Crystal record: Sr3GeS (P3m1)

Sr3GeS was derived from Sr3GeSe (P3m1; itself a randomly generated crystal) by replacing Se by S.

How was it computed?
PBEsol: plane-wave DFT (VASP), gave the structure
MACE-MPA-0: machine-learned potential, relaxed for itself

Computing times, on virtual CPUs of a shared server
Method | k-points | Work | Runs | Total CPU time
PBEsol (VASP) | 9×9×5 | 4 cells of 5 atoms, relaxed | 48 | 74 min
MACE-MPA-0 | n/a | 4 cells of 5 atoms, relaxed, some with phonons and elastic constants | 118 | 0.7 min
This crystal was computed as one of a series. A total includes any relaxation, mostly from another method's geometry, and further runs for band edges, spin states, other properties or references, whose cells and meshes can differ.

A machine-learned potential finds that this structure, once disturbed, distorts and gains at least 8 meV per atom. The formation energy's elemental references include the S8 molecule.

Where are the atoms?
The crystal is trigonal (P3m1). Its primitive cell in POSCAR format:
Sr3GeS
1.0
4.8483 0 0
-2.4241 4.1987 0
0 0 8.357
Ge S Sr
1 1 3
Direct
0 0 0.3988
0.3333 0.6667 0.8793
0.6667 0.3333 0.2031
0.3333 0.6667 0.5113
0.6667 0.3333 0.7597

What does the calculation predict?
Property | PBEsol | MACE-MPA-0
Band gap (eV) | 0.23 | n/a
Formation energy (eV/atom) | −0.858 | −0.865
Volume per atom (Å³) | 34.02 | 36.63

What is known of its stability?
At 0 K, MACE-MPA-0 finds it unstable against strain.